Relaxed surfaces of Mg2NiO3 (C2/m)

Miller indices refer to the conventional cell with roughly a = 5.2 Å, b = 9.0 Å, c = 5.2 Å, beta = 109.5°. A slab's termination, or an adsorbate's site, needn't be the most stable one. Unless it was free, the lattice is the bulk crystal's, which may come from another functional.

A (131) slab with H2O added as an adsorbate (H2Mg32Ni16O49), relaxed in r2SCAN+U with the first 24 atoms held:
99
Lattice="8.9105 0 0 2.9692 11.8506 0 0 0 20.6338" pbc="T T F"
O 2.964 0.018 5.889
O 5.938 0.008 5.916
O 8.911 0.011 5.892
Mg 4.454 1.484 5.932
Mg 7.43 1.468 5.94
O 2.969 2.968 5.917
O 5.942 2.962 5.907
O 8.903 2.966 5.908
Mg 7.423 4.459 5.948
O 2.968 5.933 5.916
O 5.941 5.937 5.89
O 8.904 5.943 5.889
Mg 4.458 7.393 5.939
Mg 10.393 7.41 5.932
O 2.971 8.886 5.907
O 5.933 8.891 5.908
O 8.908 8.892 5.916
Mg 4.453 10.385 5.948
Mg 1.479 1.504 5.955
Ni 4.452 4.446 5.959
Ni 1.486 4.453 5.961
Mg 7.418 7.428 5.954
Ni 7.426 10.378 5.961
Ni 10.392 10.371 5.96
Ni 2.968 0.017 8.006
Mg 5.94 0.017 8.018
Ni 8.909 0.015 8.011
O 1.483 1.513 8.021
O 4.46 1.502 8.011
O 7.417 1.502 8.012
Mg 2.979 2.966 8.004
Mg 5.932 2.981 8.015
Mg 8.904 2.976 8.004
O 7.424 4.446 8.021
O 1.489 4.451 8.027
O 4.446 4.452 8.028
Mg 2.966 5.945 8.019
Ni 5.938 5.943 8.009
Ni 8.909 5.943 8.007
O 4.445 7.429 8.015
O 7.424 7.439 8.022
O 10.401 7.429 8.019
Mg 2.962 8.907 8.025
Mg 5.933 8.902 8.006
Mg 8.92 8.891 8.006
O 4.452 10.37 8.026
O 7.43 10.375 8.027
O 10.388 10.374 8.032
O 0.004 0.017 10.117
O 2.963 0.019 10.114
O 5.938 0.006 10.105
Mg 1.485 1.5 10.11
Ni 4.453 1.502 10.121
Ni 7.422 1.501 10.118
O 2.962 2.994 10.099
O 5.938 2.997 10.105
O 8.914 2.993 10.099
Mg 1.472 4.476 10.123
Mg 4.458 4.467 10.122
Mg 7.427 4.46 10.109
O 2.962 5.93 10.111
O 5.946 5.938 10.112
O 8.903 5.943 10.119
Ni 4.449 7.429 10.126
Mg 7.421 7.424 10.11
Ni 10.396 7.43 10.136
O 2.964 8.919 10.136
O 5.948 8.92 10.101
O 8.905 8.915 10.106
Mg 4.456 10.384 10.12
Mg 7.411 10.406 10.121
Mg 10.403 10.386 10.139
Mg 2.969 0.038 12.196
Mg 5.941 0.024 12.169
Mg 8.904 0.06 12.185
O 1.482 1.515 12.212
O 4.457 1.5 12.241
O 7.42 1.512 12.239
Ni 2.964 2.989 12.167
Mg 5.938 2.985 12.18
Ni 8.91 2.996 12.168
O 1.482 4.47 12.212
O 4.459 4.473 12.218
O 7.416 4.481 12.221
Mg 2.981 5.929 12.171
Mg 8.896 5.942 12.195
Mg 5.931 5.975 12.188
O 4.46 7.419 12.218
O 7.421 7.437 12.213
Ni 5.94 8.921 12.169
Ni 8.886 8.925 12.158
O 4.464 10.428 12.219
O 7.422 10.403 12.212
O 10.382 10.42 12.23
O 10.369 7.395 12.288
Mg 3.02 8.937 12.289
H 10.786 8.011 13.929
O 2.516 8.608 14.389
H 10.908 9.371 14.663

A (131) slab with H2O added as an adsorbate (H2Mg32Ni16O49), relaxed in r2SCAN+U with the first 24 atoms held:
99
Lattice="8.9105 0 0 2.9692 11.8506 0 0 0 20.6338" pbc="T T F"
O 2.964 0.018 5.889
O 5.938 0.008 5.916
O 8.911 0.011 5.892
Mg 4.454 1.484 5.932
Mg 7.43 1.468 5.94
O 2.969 2.968 5.917
O 5.942 2.962 5.907
O 8.903 2.966 5.908
Mg 7.423 4.459 5.948
O 2.968 5.933 5.916
O 5.941 5.937 5.89
O 8.904 5.943 5.889
Mg 4.458 7.393 5.939
Mg 10.393 7.41 5.932
O 2.971 8.886 5.907
O 5.933 8.891 5.908
O 8.908 8.892 5.916
Mg 4.453 10.385 5.948
Mg 1.479 1.504 5.955
Ni 4.452 4.446 5.959
Ni 1.486 4.453 5.961
Mg 7.418 7.428 5.954
Ni 7.426 10.378 5.961
Ni 10.392 10.371 5.96
Ni 2.968 0.017 8.014
Mg 5.936 0.017 8.018
Ni 8.91 0.016 8.011
O 1.484 1.511 8.025
O 4.459 1.501 8.014
O 7.418 1.501 8.013
Mg 2.979 2.965 8.006
Mg 5.932 2.981 8.017
Mg 8.905 2.975 8.006
O 1.489 4.45 8.026
O 7.424 4.447 8.02
O 4.447 4.452 8.027
Mg 2.967 5.943 8.016
Ni 5.938 5.942 8.008
Ni 8.908 5.942 8.004
O 4.447 7.428 8.014
O 7.422 7.439 8.022
O 10.4 7.428 8.012
Mg 2.963 8.908 8.018
Mg 5.933 8.904 8.006
Mg 8.917 8.892 8.005
O 4.454 10.372 8.027
O 7.427 10.376 8.031
O 10.386 10.376 8.028
O 0.006 0.01 10.12
O 2.961 0.013 10.145
O 5.94 0.004 10.107
Mg 1.491 1.497 10.119
Ni 4.452 1.5 10.129
Ni 7.423 1.503 10.118
O 2.964 2.996 10.101
O 5.94 2.999 10.103
O 8.913 2.993 10.097
Mg 1.472 4.476 10.123
Mg 4.458 4.465 10.123
Mg 7.429 4.461 10.11
O 2.968 5.931 10.106
O 5.944 5.942 10.115
O 8.901 5.941 10.116
Ni 4.45 7.424 10.118
Mg 7.426 7.423 10.108
Ni 10.392 7.424 10.121
O 2.968 8.922 10.109
O 5.941 8.918 10.106
O 8.901 8.916 10.101
Mg 4.463 10.392 10.127
Mg 7.406 10.41 10.137
Mg 10.396 10.391 10.123
Mg 5.947 0.018 12.169
Mg 8.891 0.064 12.184
O 1.47 1.524 12.197
O 4.475 1.516 12.235
O 7.418 1.508 12.235
Ni 2.964 2.996 12.168
Mg 5.942 2.986 12.18
Ni 8.912 2.998 12.167
O 1.483 4.479 12.211
O 4.458 4.479 12.219
O 7.419 4.483 12.222
Mg 2.972 5.935 12.175
Mg 5.932 5.968 12.188
Mg 8.909 5.954 12.196
O 4.45 7.426 12.241
O 7.421 7.431 12.213
O 10.394 7.42 12.242
Mg 2.95 8.895 12.177
Ni 5.948 8.9 12.157
Ni 8.907 8.914 12.165
O 7.434 10.384 12.22
O 10.395 10.403 12.221
Mg 2.994 0.089 12.304
O 4.417 10.375 12.267
H 5.015 10.772 13.891
O 5.605 11.4 14.385
H 6.359 10.87 14.662

A (131) slab with H2O added as an adsorbate (H2Mg32Ni16O49), relaxed in r2SCAN+U with the first 24 atoms held:
99
Lattice="8.9105 0 0 2.9692 11.8506 0 0 0 20.6338" pbc="T T F"
O 2.964 0.018 5.889
O 5.938 0.008 5.916
O 8.911 0.011 5.892
Mg 4.454 1.484 5.932
Mg 7.43 1.468 5.94
O 2.969 2.968 5.917
O 5.942 2.962 5.907
O 8.903 2.966 5.908
Mg 7.423 4.459 5.948
O 2.968 5.933 5.916
O 5.941 5.937 5.89
O 8.904 5.943 5.889
Mg 4.458 7.393 5.939
Mg 10.393 7.41 5.932
O 2.971 8.886 5.907
O 5.933 8.891 5.908
O 8.908 8.892 5.916
Mg 4.453 10.385 5.948
Mg 1.479 1.504 5.955
Ni 4.452 4.446 5.959
Ni 1.486 4.453 5.961
Mg 7.418 7.428 5.954
Ni 7.426 10.378 5.961
Ni 10.392 10.371 5.96
Ni 2.97 0.016 8.007
Mg 5.937 0.018 8.026
Ni 8.908 0.016 8.011
O 1.483 1.512 8.022
O 4.461 1.5 8.013
O 7.416 1.501 8.016
Mg 2.98 2.965 8.005
Mg 5.933 2.981 8.017
Mg 8.903 2.976 8.005
O 7.424 4.447 8.021
O 1.489 4.451 8.026
O 4.447 4.452 8.027
Mg 2.967 5.943 8.016
Ni 5.939 5.942 8.008
Ni 8.908 5.942 8.004
O 4.447 7.428 8.013
O 7.423 7.439 8.023
O 10.399 7.428 8.013
Mg 2.961 8.909 8.017
Mg 5.935 8.903 8.006
Mg 8.917 8.893 8.005
O 4.453 10.371 8.023
O 7.43 10.376 8.033
O 10.384 10.377 8.032
O 0.005 0.014 10.116
O 2.962 0.011 10.121
O 5.937 0.002 10.138
Mg 1.483 1.503 10.108
Ni 4.457 1.499 10.128
Ni 7.42 1.5 10.126
O 2.96 2.996 10.097
O 5.94 3.001 10.106
O 8.915 2.994 10.099
Mg 1.473 4.476 10.122
Mg 4.457 4.465 10.123
Mg 7.429 4.46 10.111
O 2.968 5.931 10.106
O 5.944 5.942 10.115
O 8.902 5.942 10.116
Ni 4.452 7.424 10.117
Mg 7.422 7.423 10.11
Ni 10.395 7.424 10.12
O 2.967 8.92 10.105
O 5.946 8.917 10.105
O 8.899 8.919 10.107
Mg 4.458 10.386 10.111
Mg 7.417 10.408 10.141
Mg 10.392 10.398 10.136
Mg 2.955 0.051 12.189
Mg 8.908 0.051 12.183
O 1.48 1.511 12.209
O 4.444 1.513 12.218
O 7.436 1.52 12.235
Ni 2.966 2.992 12.165
Mg 5.937 2.989 12.182
Ni 8.912 2.998 12.169
O 1.483 4.477 12.213
O 4.459 4.481 12.22
O 7.418 4.484 12.222
Mg 2.973 5.935 12.175
Mg 8.908 5.95 12.195
Mg 5.933 5.971 12.189
O 4.447 7.427 12.241
O 7.426 7.431 12.216
O 10.397 7.42 12.242
Mg 2.973 8.906 12.174
Ni 5.924 8.909 12.17
Ni 8.916 8.892 12.156
O 4.446 10.408 12.223
O 10.411 10.383 12.228
Mg 5.968 0.057 12.279
O 7.393 10.371 12.257
H 7.965 10.772 13.905
O 8.555 11.41 14.379
H 9.297 10.882 14.69
